Relaxed crystal structures

Cs2FeO3 (Cmcm), relaxed in r2SCAN+U:
{"group": "Cmcm", "cell": {"a": 13.511, "b": 6.564, "c": 6.075}, "sites": [["Cs", "8g", 0.154, 0.274, 0.25], ["Fe", "4c", 0, 0.8368, 0.25], ["O", "4a", 0, 0, 0], ["O", "8g", 0.1173, 0.723, 0.25]]}

Cs3Fe4O8 (P-4), relaxed in r2SCAN+U:
{"group": "P-4", "cell": {"a": 5.989, "c": 8.001}, "sites": [["Cs", "1a", 0, 0, 0], ["Cs", "2g", 0, 0.5, 0.29], ["Fe", "1b", 0, 0, 0.5], ["Fe", "1c", 0.5, 0.5, 0], ["Fe", "2g", 0, 0.5, 0.7595], ["O", "4h", 0.0495, 0.2459, 0.6364], ["O", "4h", 0.2458, 0.5743, 0.8986]]}

Cs3Fe2O5 (C2), relaxed in r2SCAN+U:
{"group": "C2", "cell": {"a": 10.613, "b": 5.565, "c": 8.154, "beta": 121.97}, "sites": [["Cs", "2a", 0, 0, 0], ["Cs", "4c", 0.0818, 0.5061, 0.7587], ["Fe", "4c", 0.2003, 0.0148, 0.5865], ["O", "2b", 0, 0.9947, 0.5], ["O", "4c", 0.208, 0.4337, 0.1662], ["O", "4c", 0.2496, 0.8282, 0.4389]]}

FeMoO5 (P-1), relaxed in r2SCAN+U:
{"group": "P-1", "cell": {"a": 6.666, "b": 7.854, "c": 7.854, "alpha": 64.74, "beta": 89.75, "gamma": 89.79}, "sites": [["Fe", "2i", 0.2482, 0.2699, 0.4791], ["Fe", "2i", 0.2499, 0.6962, 0.0554], ["Mo", "2i", 0.2501, 0.1257, 0.1219], ["Mo", "2i", 0.2498, 0.6162, 0.6358], ["O", "2i", 0.0366, 0.2698, 0.0331], ["O", "2i", 0.0458, 0.7689, 0.5403], ["O", "2i", 0.1895, 0.3903, 0.6486], ["O", "2i", 0.1996, 0.9019, 0.13], ["O", "2i", 0.2451, 0.481, 0.2733], ["O", "2i", 0.2516, 0.0543, 0.6925], ["O", "2i", 0.3054, 0.1094, 0.3493], ["O", "2i", 0.3052, 0.6097, 0.8588], ["O", "2i", 0.457, 0.7053, 0.4855], ["O", "2i", 0.462, 0.221, 0.9775]]}

Cs2FeO4 (C2/m), relaxed in r2SCAN+U:
{"group": "C2/m", "cell": {"a": 13.35, "b": 6.201, "c": 8.433, "beta": 121.27}, "sites": [["Cs", "4i", 0.5507, 0, 0.2645], ["Cs", "4i", 0.8567, 0, 0.2484], ["Fe", "4i", 0.1923, 0, 0.2157], ["O", "4i", 0.3369, 0, 0.3267], ["O", "4i", 0.1465, 0, 0.3626], ["O", "8j", 0.1462, 0.216, 0.0838]]}
